Relaxed surfaces of Y2ZrUN5H (P1)

Miller indices refer to the conventional cell with roughly a = 7.6 Å, b = 7.6 Å, c = 4.7 Å, alpha = 90.0°, beta = 90.0°, gamma = 90.0°. A slab's termination, or an adsorbate's site, needn't be the most stable one. Unless it was free, the lattice is the bulk crystal's, which may come from another functional.

A (1-10) slab (4 H, 20 N, 4 U, 8 Y and 4 Zr atoms), relaxed in r2SCAN with the first 16 atoms held:
40
Lattice="4.6399 0 0 0.0306 10.9257 0 0 0 25.3963" pbc="T T F"
N 2.302 4.263 10.845
N 4.637 9.726 10.845
Zr 0.031 4.148 11.027
Zr 2.366 9.61 11.027
N 4.641 2.269 11.985
N 2.336 7.732 11.985
Y 2.325 1.94 12.198
Y 0.021 7.403 12.198
H 3.455 5.186 13.22
N 4.492 5.171 13.199
H 1.151 10.649 13.22
N 2.187 10.633 13.199
Y 4.646 2.994 14.261
Y 2.341 8.457 14.261
N 2.318 2.697 14.556
N 4.653 8.16 14.556
H 0.221 0.127 7.111
H 2.554 5.59 7.11
N 2.344 5.256 8.049
N 0.04 10.718 8.049
Y 2.326 3.178 8.756
Y 4.661 8.641 8.756
N 4.645 2.895 9.229
N 2.34 8.358 9.229
U 0.002 0.886 9.919
U 2.337 6.349 9.919
N 2.321 0.851 10.218
N 4.656 6.314 10.218
U 2.313 0.69 15.593
U 4.648 6.153 15.593
N 4.635 0.708 15.889
N 2.33 6.171 15.89
Zr 2.323 3.929 16.297
Zr 4.658 9.393 16.297
N 4.643 3.998 16.416
N 2.338 9.461 16.416
N 2.319 2.059 17.337
N 4.654 7.523 17.337
Y 4.638 2.134 17.7
Y 2.334 7.597 17.7

A (130) slab (10 H, 50 N, 10 U, 20 Y and 10 Zr atoms), relaxed in r2SCAN with the first 20 atoms held:
100
Lattice="4.6399 0 0 -0.0218 24.2838 0 0 0 26.0093" pbc="T T F"
N -0.009 9.683 12.649
N 2.3 21.825 12.649
N 2.333 2.301 12.841
N 0.003 14.443 12.841
U 0.012 2.477 12.937
U 2.321 14.618 12.937
H 3.447 4.924 13
N 4.483 4.95 12.996
Zr 0.022 7.351 12.999
Y 2.319 9.824 13.044
Y -0.001 12.139 12.973
H 1.116 17.066 13
N 2.153 17.092 12.996
Zr 2.331 19.493 12.999
Y -0.011 21.966 13.044
Y 2.308 24.281 12.973
N 2.293 7.467 13.181
N 4.602 19.608 13.181
N 0.006 0.05 13.361
N 2.315 12.192 13.361
N 2.29 11.77 7.769
N 4.599 23.912 7.769
H 1.156 7.307 7.877
H 3.465 19.449 7.877
U 2.319 4.798 7.959
U -0.012 16.94 7.959
N 0.005 4.501 8.119
N 2.155 7.361 8.138
Y -0.006 12.082 8.085
N 2.314 16.643 8.119
N 4.464 19.503 8.138
Y 2.303 24.224 8.085
Zr 2.366 9.664 8.208
Zr 0.035 21.806 8.208
Y 0.002 2.223 8.3
N 2.321 2.382 8.313
Y 2.311 14.365 8.3
N -0.01 14.524 8.313
N 4.557 9.804 8.449
N 2.226 21.946 8.449
N 2.322 4.783 10.134
N -0.009 16.925 10.134
N 2.342 9.556 10.345
N 0.011 21.698 10.345
H 1.139 0.026 10.504
N 2.176 0.058 10.504
Y 0.005 4.907 10.516
Y 2.318 7.194 10.475
U 0.005 9.718 10.519
H 3.448 12.168 10.504
N 4.485 12.2 10.504
Y 2.314 17.049 10.516
Y -0.013 19.335 10.476
U 2.314 21.86 10.519
Zr 2.334 2.459 10.559
N 4.628 2.515 10.639
Zr 0.003 14.601 10.559
N 2.297 14.657 10.639
N -0.004 7.292 10.914
N 2.305 19.434 10.914
N 0.01 2.445 15.095
N 2.319 14.586 15.095
N 0.024 7.224 15.381
U 2.334 7.402 15.41
N 2.333 19.366 15.381
U 0.003 19.544 15.41
Zr 0.03 0.122 15.51
Y 2.334 2.551 15.492
Y 0.029 4.891 15.478
H 1.129 9.846 15.487
N 2.167 9.847 15.455
Zr 2.339 12.264 15.51
Y 0.004 14.693 15.492
Y 2.338 17.033 15.478
H 3.438 21.988 15.487
N 4.476 21.989 15.455
N 2.315 0.251 15.696
N 4.624 12.393 15.696
N 2.346 4.96 15.828
N 0.016 17.102 15.828
N 2.322 7.414 17.617
N -0.009 19.556 17.617
N 2.33 12.099 17.669
N -0.001 24.24 17.669
N 2.177 2.686 17.837
Zr 2.446 4.862 17.848
N 4.486 14.828 17.837
Zr 0.115 17.004 17.848
N 4.52 5.174 17.901
Y 0.015 7.394 17.896
Y 2.329 9.845 17.858
N 2.189 17.316 17.901
Y 2.324 19.536 17.896
Y -0.002 21.987 17.858
U 2.332 0.178 17.962
H 1.164 2.661 18.047
U 0.001 12.319 17.962
H 3.473 14.803 18.047
N 0.003 10.085 18.221
N 2.312 22.227 18.221
